Relaxed structures: Pm-3m HoHg(110) on Ama2 Sr2GeSe4(010)

4 cells of HoHg(110) on 1 of Sr2GeSe4(010), with [001] along [001]; the film is strained by +1.6% and −0.6% in the plane and −0.5% along its normal. The learned potential PET-MAD placed the film on the substrate, for up to three pairs of terminations. DFT then relaxed up to 6 Å on each side of the interface, with the rest of the substrate held and the rest of the film rigid, and the same atoms of each slab alone.

The interface (8 Ge, 20 Hg, 20 Ho, 32 Se and 16 Sr atoms), relaxed in r2SCAN+rVV10:
96
Lattice="7.4389 0 0 0 10.2944 0 0 0 46.08" pbc="T T F"
Sr 0.286 0.104 6.818
Se 5.981 2.559 6.934
Se 1.189 7.544 6.893
Sr 3.903 7.481 8.334
Se 2.924 4.494 8.432
Se 2.708 0.74 8.48
Ge 4.27 2.562 8.529
Ge 0.185 7.567 9.05
Se 6.202 9.454 9.152
Se 6.27 5.707 9.301
Sr 0.462 3.074 9.465
Se 5.234 2.413 10.697
Se 1.916 7.646 10.698
Sr 3.89 5.057 11.506
Sr 3.647 10.262 11.466
Se 1.979 2.574 12.202
Se 5.119 7.721 12.264
Sr 0.406 7.721 13.481
Se 6.375 0.625 13.765
Ge 0.275 2.574 13.849
Se 6.375 4.522 13.765
Se 2.655 5.773 14.445
Ge 3.994 7.721 14.361
Se 2.655 9.669 14.445
Sr 4.126 2.574 14.729
Se 1.399 2.574 15.946
Se 5.699 7.721 16.008
Sr 0.002 0 16.745
Sr 0.002 5.147 16.745
Se 5.699 2.574 17.481
Se 1.399 7.721 17.544
Sr 4.126 7.721 18.761
Se 2.655 0.625 19.045
Se 2.655 4.522 19.045
Ge 3.994 2.574 19.129
Ge 0.275 7.721 19.641
Se 6.375 5.773 19.724
Se 6.375 9.669 19.724
Sr 0.406 2.574 20.009
Se 5.119 2.574 21.226
Se 1.979 7.721 21.288
Sr 3.856 10.232 21.895
Sr 3.326 4.872 22.222
Se 1.479 1.841 22.949
Se 5.111 7.274 23.111
Sr 0.191 9.185 23.436
Ge 6.786 2.778 24.155
Se 5.473 0.716 24.394
Ge 3.189 8.136 24.396
Se 1.693 6.15 24.5
Sr 6.349 6.087 25.729
Sr 2.826 1.165 25.88
Se 4.416 3.785 26.137
Se 0.463 3.104 26.541
Se 0.511 9.247 26.534
Se 3.998 7.804 26.745
Ho 2.321 5.173 27.118
Ho 5.987 9.016 28.499
Ho 5.861 3.443 28.558
Ho 2.164 8.639 28.739
Hg 4.02 0.958 29.038
Hg 0.763 1.284 29.015
Hg 0.154 6.213 28.966
Hg 4.423 6.196 29.138
Hg 0.355 3.604 31.156
Ho 2.254 5.97 31.21
Hg 0.334 8.581 31.222
Hg 4.175 8.716 31.217
Ho 6.053 0.952 31.306
Hg 4.13 3.381 31.26
Ho 2.259 0.944 31.459
Ho 5.982 6.074 31.519
Hg 0.384 0.935 33.955
Hg 4.103 0.935 33.955
Ho 2.243 3.508 33.955
Ho 5.963 3.508 33.955
Hg 0.384 6.082 33.955
Hg 4.103 6.082 33.955
Ho 2.243 8.655 33.955
Ho 5.963 8.655 33.955
Ho 2.247 0.927 36.569
Ho 5.966 0.927 36.569
Hg 0.381 3.504 36.601
Hg 4.101 3.504 36.601
Ho 2.247 6.075 36.569
Ho 5.966 6.075 36.569
Hg 0.381 8.651 36.601
Hg 4.101 8.651 36.601
Hg 0.379 0.928 39.196
Hg 4.098 0.928 39.196
Ho 2.24 3.499 39.195
Ho 5.96 3.499 39.195
Hg 0.379 6.075 39.196
Hg 4.098 6.075 39.196
Ho 2.24 8.646 39.195
Ho 5.96 8.646 39.195

The strained slab of Pm-3m HoHg(110) alone (20 Hg and 20 Ho atoms), relaxed in r2SCAN+rVV10:
40
Lattice="7.4389 0 0 0 10.2944 0 0 0 24" pbc="T T F"
Ho 2.27 3.467 6.846
Ho 5.989 3.48 6.846
Ho 2.269 8.627 6.846
Ho 5.989 8.614 6.846
Hg 0.404 0.9 6.939
Hg 4.136 0.9 6.938
Hg 0.417 6.047 6.938
Hg 4.123 6.048 6.939
Ho 2.27 0.901 9.43
Ho 5.989 0.9 9.425
Hg 0.41 3.473 9.372
Hg 4.13 3.474 9.372
Ho 2.269 6.048 9.425
Ho 5.989 6.048 9.43
Hg 0.41 8.621 9.372
Hg 4.13 8.62 9.372
Hg 0.41 0.902 12.009
Hg 4.129 0.902 12.009
Ho 2.27 3.476 12.009
Ho 5.989 3.476 12.009
Hg 0.41 6.05 12.009
Hg 4.129 6.05 12.009
Ho 2.27 8.623 12.009
Ho 5.989 8.623 12.009
Ho 2.273 0.895 14.624
Ho 5.992 0.895 14.624
Ho 2.273 6.042 14.624
Ho 5.992 6.042 14.624
Hg 0.407 3.472 14.656
Hg 4.127 3.472 14.656
Hg 0.407 8.619 14.656
Hg 4.127 8.619 14.656
Ho 2.267 3.467 17.25
Ho 5.986 3.467 17.25
Ho 2.267 8.614 17.25
Ho 5.986 8.614 17.25
Hg 0.405 0.895 17.251
Hg 4.124 0.895 17.251
Hg 0.405 6.043 17.251
Hg 4.124 6.043 17.251
